Relaxed structures: Fm-3m Pt(111) on R-3 NiTiO3(0001)

3 cells of Pt(111) on 1 of NiTiO3(0001), with [11-2] along [2-1-10]; the film is strained by +4.1% and +4.1% in the plane and −4.7% along its normal. The learned potential PET-MAD placed the film on the substrate, for up to three pairs of terminations. DFT then relaxed up to 6 Å on each side of the interface, with the rest of the substrate held and the rest of the film rigid, and the same atoms of each slab alone.

The interface (Ni8O24Pt18Ti8), relaxed in r2SCAN+rVV10:
58
Lattice="5.0184 0 0 2.5092 4.3461 0 0 0 43.2" pbc="T T F"
Ni 2.508 1.449 6.69
O 4.362 1.4 7.044
O 6.643 3.079 7.045
O 4.046 4.214 7.043
Ti 5.017 2.897 7.877
Ti 2.509 4.346 8.382
O 5.737 1.51 9.25
O 3.458 2.97 9.253
O 5.862 4.214 9.252
Ni 2.509 1.449 10.213
Ni 5.018 2.898 10.738
O 1.69 0.142 11.68
O 4.05 1.392 11.68
O 1.787 2.812 11.68
Ti 0 0 12.475
Ti 2.509 1.449 13.091
O 3.477 0.056 13.886
O 0.819 1.306 13.886
O 3.231 2.983 13.886
Ni 5.018 2.897 14.832
Ni 0 0 15.286
O 4.199 1.591 16.233
O 6.56 2.841 16.233
O 4.297 4.26 16.233
Ti 2.509 1.449 17.027
Ti 5.018 2.897 17.644
O 3.231 0.086 18.438
O 0.968 1.505 18.438
O 3.329 2.755 18.438
Ni 5.018 0.001 19.402
Ni 2.509 1.451 19.849
O 4.299 1.387 20.817
O 6.688 3.034 20.818
O 4.065 4.28 20.817
Ti 5.017 2.902 21.696
Ti 5.016 0.005 22.168
O 5.743 1.504 23.012
O 3.442 2.972 23.01
O 5.862 4.234 23.006
Ni 2.506 1.457 23.719
Pt 5.721 1.46 25.57
Pt 3.41 3.015 25.57
Pt 5.9 4.26 25.572
Pt 2.509 1.449 27.705
Pt 5.02 2.895 27.805
Pt 2.51 4.344 27.794
Pt 1.685 0.01 29.908
Pt 4.166 1.436 29.908
Pt 1.688 2.876 29.91
Pt 0.838 1.443 32.053
Pt 3.348 2.891 32.053
Pt 5.857 4.34 32.053
Pt 2.512 1.445 34.193
Pt 5.021 2.893 34.193
Pt 2.512 4.342 34.193
Pt 4.186 1.448 36.367
Pt 1.676 2.896 36.367
Pt 4.186 4.345 36.367

The strained slab of Fm-3m Pt(111) alone (Pt18), relaxed in r2SCAN+rVV10:
18
Lattice="5.0184 0 0 2.5092 4.3461 0 0 0 24" pbc="T T F"
Pt 3.326 0.029 6.644
Pt 5.836 1.478 6.644
Pt 3.326 2.926 6.644
Pt 5.005 0.015 8.818
Pt 2.495 1.464 8.818
Pt 5.005 2.912 8.818
Pt 1.664 0.003 10.945
Pt 4.173 1.452 10.945
Pt 6.683 2.901 10.945
Pt 3.336 0.004 13.075
Pt 5.845 1.453 13.075
Pt 3.336 2.902 13.075
Pt 5.01 0.007 15.215
Pt 2.501 1.455 15.215
Pt 5.01 2.904 15.215
Pt 1.665 0.009 17.389
Pt 4.174 1.458 17.389
Pt 6.683 2.907 17.389
